Relaxed structures: Fd-3m LaRu2(110) on F-43m GaSb(110)

2 cells of LaRu2(110) on 3 of GaSb(110), with [001] along [1-1-2]; the film is strained by −2.3% and −2.3% in the plane and +3.9% along its normal. The learned potential PET-MAD placed the film on the substrate, for up to three pairs of terminations. DFT then relaxed up to 6 Å on each side of the interface, with the rest of the substrate held and the rest of the film rigid, and the same atoms of each slab alone.

The interface (33 Ga, 20 La, 40 Ru and 33 Sb atoms), relaxed in r2SCAN+rVV10:
126
Lattice="4.3202 6.1097 0 -8.6404 6.1097 0 0 0 50.4" pbc="T T F"
Sb -2.166 1.736 7.095
Sb -6.486 7.846 7.095
Sb -2.166 7.846 7.095
Ga -0.007 0.458 7.874
Ga -4.328 6.568 7.874
Ga -0.007 6.568 7.874
Ga -2.155 3.026 9.432
Ga -6.476 9.136 9.432
Ga -2.156 9.136 9.432
Sb -4.317 4.568 9.56
Sb 0.003 4.568 9.56
Sb -4.317 10.677 9.56
Ga 0.003 0.015 11.703
Sb -2.157 1.552 11.667
Ga -4.317 6.124 11.703
Ga 0.003 6.124 11.703
Sb -6.477 7.662 11.667
Sb -2.157 7.662 11.667
Ga -2.16 3.055 13.849
Ga 2.16 3.055 13.849
Sb -4.32 4.582 13.849
Sb 0 4.582 13.849
Ga -2.16 9.165 13.849
Sb -4.32 10.692 13.849
Ga 0 0 16.009
Sb -2.16 1.527 16.009
Ga -4.32 6.11 16.009
Ga 0 6.11 16.009
Sb -6.48 7.637 16.009
Sb -2.16 7.637 16.009
Ga -2.16 3.055 18.169
Ga 2.16 3.055 18.169
Sb -4.32 4.582 18.169
Sb 0 4.582 18.169
Ga -2.16 9.165 18.169
Sb -4.32 10.692 18.169
Ga 0 0 20.329
Sb -2.16 1.527 20.329
Ga -4.32 6.11 20.329
Ga 0 6.11 20.329
Sb -6.48 7.637 20.329
Sb -2.16 7.637 20.329
Ga -2.16 3.055 22.489
Ga 2.16 3.055 22.489
Sb -4.32 4.582 22.489
Sb 0 4.582 22.489
Ga -2.16 9.165 22.489
Sb -4.32 10.692 22.489
Sb -2.122 1.527 24.633
Ga -4.336 6.118 24.605
Sb -6.495 7.609 24.591
Ga -0.004 6.146 24.665
Sb -2.195 7.643 24.7
Ga -4.315 12.188 24.66
Ga 2.104 3.176 26.588
Sb -4.36 4.354 26.578
Ga -1.978 3.177 26.688
Sb 0.08 4.822 26.946
Sb -4.31 10.704 26.878
Ga -2.247 8.984 27.029
Ga -4.522 5.645 28.776
Sb -6.731 7.957 28.882
Sb -1.999 2.089 29.093
Ga 3.625 5.787 29.185
Sb -2.147 7.189 29.155
Ga 0.745 5.309 29.694
Ru -5.689 9.844 30.383
Ru -4.653 7.267 30.477
Ru 0.122 3.063 30.623
Ru 0.046 7.72 30.58
La -1.954 10.027 31.323
La -2.761 4.35 31.421
Ru -2.309 7.234 31.875
La -7.184 7.038 31.953
La 2.453 6.956 32.038
Ru -0.285 5.493 32.053
Ru -4.338 8.828 32.336
Ru 1.802 3.994 32.438
Ru -4.568 6.268 33.14
Ru -0.17 8.007 33.106
Ru -0.288 3.112 33.337
Ru -4.47 10.901 33.51
Ru -4.522 4.009 34.42
Ru -2.413 2.577 34.702
Ru -6.616 5.427 34.656
La -1.926 5.494 34.7
Ru -0.248 0.94 34.776
La -2.758 8.572 34.797
La 1.301 5.615 34.895
La -6.134 8.461 34.911
Ru -0.22 3.195 36.165
Ru -4.541 6.25 36.165
Ru -0.22 7.775 36.163
Ru -4.54 10.83 36.163
La -2.919 3.966 37.575
Ru 1.943 3.962 37.576
Ru -0.221 5.484 37.575
La -7.239 7.021 37.575
Ru -2.377 7.017 37.576
La 2.477 7.011 37.577
Ru -4.541 8.539 37.575
La -1.843 10.065 37.577
Ru -0.231 3.167 38.968
Ru -4.551 6.222 38.968
Ru -0.198 7.791 38.976
Ru -4.518 10.846 38.976
La -1.85 5.443 40.273
La 1.445 5.523 40.271
La -6.17 8.498 40.273
La -2.875 8.578 40.271
Ru -0.193 0.888 40.491
Ru -2.355 2.433 40.485
Ru -4.513 3.943 40.491
Ru -6.675 5.487 40.485
Ru -0.191 3.187 41.736
Ru -4.511 6.242 41.736
Ru -0.202 7.757 41.739
Ru -4.522 10.812 41.739
Ru 1.973 3.961 42.937
Ru -0.202 5.453 42.936
Ru -2.347 7.016 42.937
Ru -4.523 8.508 42.936
La -2.706 4.234 43.299
La 2.316 6.753 43.267
La -7.027 7.289 43.299
La -2.004 9.808 43.267

The strained slab of Fd-3m LaRu2(110) alone (20 La and 40 Ru atoms), relaxed in r2SCAN+rVV10:
60
Lattice="4.3202 6.1097 0 -8.6404 6.1097 0 0 0 25.92" pbc="T T F"
Ru -5.918 8.799 6.506
Ru 0.364 3.398 6.846
Ru -4.462 6.815 6.841
Ru -0.035 7.958 7.024
La -2.771 4.088 7.393
La 2.413 6.705 7.48
La -2.032 9.849 7.484
Ru -0.242 5.483 7.96
Ru -2.299 6.939 7.957
La -7.213 6.969 8.053
Ru 2.084 4.152 8.484
Ru -4.332 8.684 8.487
Ru -0.266 3.052 9.283
Ru -4.585 6.105 9.282
Ru -0.003 8.005 9.445
Ru -4.432 10.906 9.54
Ru -2.282 2.332 10.589
Ru -4.595 3.963 10.591
La -1.885 5.35 10.688
Ru -0.298 0.862 10.839
Ru -6.639 5.352 10.84
La 1.311 5.492 10.913
La -6.197 8.419 10.941
La -2.814 8.41 10.914
Ru -0.235 3.104 12.243
Ru -4.555 6.159 12.243
Ru -0.234 7.685 12.24
Ru -4.555 10.74 12.24
La -2.934 3.876 13.652
Ru 1.929 3.872 13.653
Ru -0.235 5.394 13.652
La -7.254 6.93 13.652
Ru -2.392 6.927 13.653
La 2.462 6.92 13.655
Ru -4.555 8.449 13.652
La -1.858 9.975 13.655
Ru -0.245 3.077 15.045
Ru -4.565 6.132 15.045
Ru -0.213 7.701 15.053
Ru -4.533 10.755 15.053
La 1.431 5.433 16.348
La -2.889 8.487 16.348
La -1.865 5.352 16.351
La -6.185 8.407 16.351
Ru -0.207 0.798 16.568
Ru -2.369 2.342 16.562
Ru -4.527 3.853 16.568
Ru -6.69 5.397 16.562
Ru -0.206 3.097 17.814
Ru -4.526 6.152 17.814
Ru -0.216 7.667 17.816
Ru -4.536 10.722 17.816
Ru 1.959 3.871 19.014
Ru -0.217 5.362 19.014
Ru -2.361 6.926 19.014
Ru -4.537 8.417 19.014
La 2.302 6.663 19.344
La -2.019 9.717 19.344
La -2.721 4.144 19.376
La -7.041 7.199 19.376

The interface (33 Ga, 20 La, 40 Ru and 33 Sb atoms), relaxed in r2SCAN+rVV10:
126
Lattice="4.3202 6.1097 0 -8.6404 6.1097 0 0 0 50.4" pbc="T T F"
Sb -2.166 1.736 6.923
Sb -6.486 7.846 6.923
Sb -2.166 7.846 6.923
Ga -0.007 0.458 7.703
Ga -4.328 6.568 7.703
Ga -0.007 6.568 7.703
Ga -2.155 3.026 9.261
Ga -6.476 9.136 9.261
Ga -2.156 9.136 9.261
Sb -4.317 4.568 9.389
Sb 0.003 4.568 9.389
Sb -4.317 10.677 9.389
Ga 0.003 0.015 11.532
Sb -2.157 1.552 11.496
Ga -4.317 6.124 11.532
Ga 0.003 6.124 11.532
Sb -6.477 7.662 11.496
Sb -2.157 7.662 11.496
Ga -2.16 3.055 13.678
Ga 2.16 3.055 13.678
Sb -4.32 4.582 13.678
Sb 0 4.582 13.678
Ga -2.16 9.165 13.678
Sb -4.32 10.692 13.678
Ga 0 0 15.838
Sb -2.16 1.527 15.838
Ga -4.32 6.11 15.838
Ga 0 6.11 15.838
Sb -6.48 7.637 15.838
Sb -2.16 7.637 15.838
Ga -2.16 3.055 17.998
Ga 2.16 3.055 17.998
Sb -4.32 4.582 17.998
Sb 0 4.582 17.998
Ga -2.16 9.165 17.998
Sb -4.32 10.692 17.998
Ga 0 0 20.158
Sb -2.16 1.527 20.158
Ga -4.32 6.11 20.158
Ga 0 6.11 20.158
Sb -6.48 7.637 20.158
Sb -2.16 7.637 20.158
Ga -2.16 3.055 22.318
Ga 2.16 3.055 22.318
Sb -4.32 4.582 22.318
Sb 0 4.582 22.318
Ga -2.16 9.165 22.318
Sb -4.32 10.692 22.318
Ga -4.381 6.166 24.401
Ga -0.004 6.152 24.411
Sb -2.2 7.623 24.435
Ga 4.284 6.066 24.533
Sb -6.527 7.639 24.491
Sb -2.17 1.559 24.552
Sb 0.098 4.525 26.484
Ga -2.228 3.308 26.592
Sb -4.464 4.675 26.56
Ga -2.132 9.077 26.633
Ga -6.442 9.042 26.749
Sb -4.294 10.653 26.744
Sb -2.159 7.151 28.439
Ga 0.383 6.184 28.468
Ga -0.19 0.311 28.68
Ga -5.174 5.078 29.094
Sb -6.365 7.641 29.141
Sb -2.558 2.904 29.248
Ru 2.172 6.578 30.05
Ru -2.108 9.288 30.086
La -4.526 10.066 30.813
La 0.643 3.876 31.01
Ru -4.024 4.014 31.148
Ru 0.294 0.865 31.16
La -3.7 6.872 31.281
Ru -6.286 5.524 31.423
La -0.349 7.238 31.374
Ru -1.734 2.561 31.669
Ru 2.564 6.15 32.546
Ru -6.268 7.877 32.69
Ru -2.001 9.421 32.664
Ru -2.006 4.737 32.754
Ru 2.372 3.998 33.812
Ru -3.994 8.519 33.887
Ru 0.277 5.347 34.076
Ru -1.949 6.965 34.098
La -3.565 11.504 34.124
La -0.211 2.364 34.2
La -4.641 5.471 34.221
La 0.781 8.437 34.224
Ru -6.155 7.761 35.43
Ru -1.797 4.715 35.47
Ru 2.44 6.141 35.475
Ru -1.884 9.16 35.51
Ru 0.358 0.84 36.926
Ru -1.806 2.362 36.928
Ru -3.962 3.894 36.926
La 0.89 3.89 36.927
Ru -6.126 5.417 36.928
La -3.43 6.944 36.927
La -0.182 6.952 36.929
La -4.502 10.007 36.929
Ru -1.805 4.642 38.304
Ru 2.522 6.179 38.259
Ru -6.125 7.697 38.304
Ru -1.798 9.233 38.259
La -0.148 2.385 39.659
La -4.469 5.44 39.659
La 0.882 8.426 39.706
La -3.438 11.481 39.706
Ru 2.566 3.922 39.809
Ru 0.406 5.458 39.813
Ru -1.754 6.977 39.809
Ru -3.914 8.512 39.813
Ru -1.7 4.763 41.01
Ru -6.02 7.818 41.01
Ru 2.484 6.095 41.091
Ru -1.836 9.149 41.091
Ru 0.555 0.883 42.347
Ru -3.765 3.937 42.347
Ru -1.783 2.528 42.355
Ru -6.104 5.583 42.355
La 0.772 3.68 42.719
La -3.549 6.735 42.719
La -0.056 7.088 42.846
La -4.376 10.143 42.846
Ru 2.758 6.456 43.474
Ru -1.562 9.511 43.474

The strained slab of Fd-3m LaRu2(110) alone (20 La and 40 Ru atoms), relaxed in r2SCAN+rVV10:
60
Lattice="4.3202 6.1097 0 -8.6404 6.1097 0 0 0 26.88" pbc="T T F"
Ru 2.517 6.272 6.873
Ru -1.803 9.327 6.873
La 0.507 3.485 7.494
La -3.813 6.541 7.494
La -0.292 6.92 7.5
La -4.612 9.975 7.5
Ru 0.326 0.7 7.973
Ru -2.037 2.357 7.973
Ru -3.994 3.754 7.973
Ru -6.357 5.412 7.973
Ru -1.886 4.7 9.117
Ru -6.206 7.754 9.117
Ru 2.22 5.893 9.231
Ru -2.101 8.948 9.231
Ru 2.449 3.804 10.46
Ru 0.174 5.426 10.473
Ru -1.871 6.859 10.46
Ru -4.146 8.481 10.473
La -0.314 2.348 10.664
La -4.634 5.402 10.664
La 0.739 8.408 10.685
La -3.581 11.463 10.685
Ru -1.946 4.629 12.022
Ru 2.339 6.101 12.022
Ru -6.266 7.684 12.022
Ru -1.981 9.156 12.022
Ru 0.207 0.777 13.451
Ru -1.957 2.3 13.452
Ru -4.113 3.832 13.451
La 0.739 3.827 13.451
Ru -6.278 5.354 13.452
La -3.581 6.882 13.451
La -0.333 6.89 13.454
La -4.653 9.945 13.454
Ru -1.956 4.58 14.828
Ru 2.37 6.116 14.783
Ru -6.277 7.635 14.828
Ru -1.95 9.171 14.783
La -0.3 2.323 16.183
La -4.62 5.378 16.183
La 0.731 8.364 16.23
La -3.59 11.419 16.23
Ru 2.414 3.86 16.333
Ru 0.254 5.395 16.337
Ru -1.906 6.915 16.333
Ru -4.066 8.45 16.337
Ru -1.851 4.701 17.534
Ru -6.171 7.756 17.534
Ru 2.333 6.033 17.616
Ru -1.987 9.087 17.616
Ru 0.403 0.82 18.872
Ru -1.935 2.466 18.879
Ru -3.917 3.875 18.872
Ru -6.255 5.521 18.879
La 0.62 3.618 19.244
La -3.7 6.673 19.244
La -0.207 7.026 19.37
La -4.527 10.081 19.37
Ru 2.607 6.394 19.998
Ru -1.713 9.449 19.998

The interface (33 Ga, 20 La, 40 Ru and 33 Sb atoms), relaxed in r2SCAN+rVV10:
126
Lattice="4.3202 6.1097 0 -8.6404 6.1097 0 0 0 50.4" pbc="T T F"
Sb -2.166 1.736 6.98
Sb -6.486 7.846 6.98
Sb -2.166 7.846 6.98
Ga -0.007 0.458 7.76
Ga -4.328 6.568 7.76
Ga -0.007 6.568 7.76
Ga -2.155 3.026 9.318
Ga -6.476 9.136 9.318
Ga -2.156 9.136 9.318
Sb -4.317 4.568 9.446
Sb 0.003 4.568 9.446
Sb -4.317 10.677 9.446
Ga 0.003 0.015 11.589
Sb -2.157 1.552 11.553
Ga -4.317 6.124 11.589
Ga 0.003 6.124 11.589
Sb -6.477 7.662 11.553
Sb -2.157 7.662 11.553
Ga -2.16 3.055 13.735
Ga 2.16 3.055 13.735
Sb -4.32 4.582 13.735
Sb 0 4.582 13.735
Ga -2.16 9.165 13.735
Sb -4.32 10.692 13.735
Ga 0 0 15.895
Sb -2.16 1.527 15.895
Ga -4.32 6.11 15.895
Ga 0 6.11 15.895
Sb -6.48 7.637 15.895
Sb -2.16 7.637 15.895
Ga -2.16 3.055 18.055
Ga 2.16 3.055 18.055
Sb -4.32 4.582 18.055
Sb 0 4.582 18.055
Ga -2.16 9.165 18.055
Sb -4.32 10.692 18.055
Ga 0 0 20.215
Sb -2.16 1.527 20.215
Ga -4.32 6.11 20.215
Ga 0 6.11 20.215
Sb -6.48 7.637 20.215
Sb -2.16 7.637 20.215
Ga -2.16 3.055 22.375
Ga 2.16 3.055 22.375
Sb -4.32 4.582 22.375
Sb 0 4.582 22.375
Ga -2.16 9.165 22.375
Sb -4.32 10.692 22.375
Sb -2.212 7.568 24.439
Ga 0.003 0.042 24.534
Ga 0.016 6.169 24.459
Sb -2.152 1.579 24.569
Ga -4.367 6.043 24.575
Sb -6.454 7.662 24.593
Sb 0.035 4.641 26.578
Ga -2.262 9.047 26.562
Ga -2.128 3.126 26.738
Sb -4.435 4.448 26.708
Sb -4.286 10.753 26.736
Ga 2.139 3.071 26.815
Sb -2.458 7.31 28.504
Ga 0.017 6.179 28.666
Ga -7.743 6.001 28.869
Sb -2.166 1.757 29.013
Ga -4.658 5.468 29.14
Sb -6.607 8.434 29.455
Ru -0.207 1.404 30.727
Ru -6.474 5.996 30.954
La -0.063 4.373 31.136
La 3.371 4.912 31.081
La -0.652 8.003 31.1
Ru -2.419 3.003 31.331
La -3.928 7.804 31.278
Ru -4.299 4.699 31.469
Ru -6.641 8.476 32.409
Ru -2.37 10.257 32.585
Ru -2.356 5.55 32.692
Ru 1.94 7.051 32.673
Ru 2.05 4.654 33.847
Ru -0.137 6.243 33.876
La -8.233 6.378 33.863
Ru -4.404 9.493 33.893
Ru -2.25 7.838 34.002
La -0.668 3.227 34.059
La -4.989 6.413 34.081
La -3.991 3.205 34.182
Ru -6.609 8.609 35.323
Ru -2.266 5.541 35.42
Ru 2.055 7.034 35.357
Ru -2.35 10.198 35.383
Ru -0.106 1.721 36.81
Ru -2.27 3.243 36.809
Ru -4.426 4.776 36.81
La 0.428 4.769 36.812
Ru -6.59 6.298 36.809
La -3.892 7.824 36.812
La -0.648 7.834 36.809
La -4.968 10.889 36.809
Ru -2.269 5.535 38.211
Ru 2.051 7.061 38.209
Ru -6.59 8.59 38.211
Ru -2.269 10.116 38.209
La -3.923 3.183 39.664
La -0.641 3.246 39.671
Ru 2.024 4.798 39.715
La -8.243 6.237 39.664
La -4.961 6.301 39.671
Ru -0.053 6.27 39.72
Ru -2.297 7.853 39.715
Ru -4.373 9.325 39.72
Ru -2.135 5.703 40.899
Ru -6.456 8.758 40.899
Ru 1.996 6.962 41.075
Ru -2.325 10.016 41.075
Ru 0.069 1.679 42.393
Ru -2.324 3.378 42.39
Ru -4.251 4.734 42.393
Ru -6.645 6.433 42.39
La 0.349 4.628 42.924
La -3.971 7.683 42.924
La -0.576 7.9 42.945
La -4.896 10.955 42.945
Ru -1.988 5.932 43.421
Ru -6.309 8.987 43.421
Ru 2.314 7.401 43.481
Ru -2.006 10.456 43.481

The strained slab of Fd-3m LaRu2(110) alone (20 La and 40 Ru atoms), relaxed in r2SCAN+rVV10:
60
Lattice="4.3202 6.1097 0 -8.6404 6.1097 0 0 0 25.6" pbc="T T F"
La -0.482 8.311 6.413
La -4.797 11.366 6.411
La 0.138 4.658 6.513
La -4.186 7.71 6.512
Ru 0.043 1.6 6.989
Ru -2.048 3.158 6.993
Ru -4.275 4.653 6.989
Ru -6.367 6.215 6.995
Ru -2.287 5.72 7.979
Ru 1.912 7 8.034
Ru -6.609 8.775 7.979
Ru -2.407 10.055 8.034
Ru 2.156 4.796 9.283
Ru -0.115 6.459 9.335
Ru -2.164 7.851 9.286
Ru -4.434 9.513 9.335
La -3.893 3.313 9.621
La -0.613 3.387 9.596
La -8.214 6.366 9.621
La -4.933 6.444 9.597
Ru -2.235 5.641 10.922
Ru 2.002 7.066 10.875
Ru -6.555 8.697 10.922
Ru -2.318 10.12 10.875
Ru -0.122 1.754 12.331
Ru -2.286 3.276 12.33
Ru -4.442 4.809 12.331
La 0.412 4.802 12.333
Ru -6.606 6.331 12.33
La -3.908 7.857 12.333
La -0.664 7.867 12.33
La -4.984 10.922 12.33
Ru -2.285 5.569 13.732
Ru 2.035 7.095 13.73
Ru -6.606 8.624 13.732
Ru -2.285 10.149 13.73
La -3.939 3.216 15.185
La -0.657 3.279 15.192
Ru 2.007 4.832 15.236
La -8.259 6.271 15.185
La -4.977 6.334 15.192
Ru -0.069 6.303 15.242
Ru -2.313 7.886 15.236
Ru -4.39 9.358 15.242
Ru -2.152 5.737 16.421
Ru -6.472 8.791 16.421
Ru 1.979 6.995 16.596
Ru -2.341 10.05 16.596
Ru 0.053 1.712 17.914
Ru -2.341 3.411 17.912
Ru -4.268 4.767 17.914
Ru -6.661 6.466 17.912
La 0.333 4.661 18.445
La -3.987 7.716 18.445
La -0.592 7.934 18.466
La -4.912 10.988 18.466
Ru -2.005 5.965 18.942
Ru -6.325 9.02 18.942
Ru 2.298 7.434 19.002
Ru -2.022 10.489 19.002
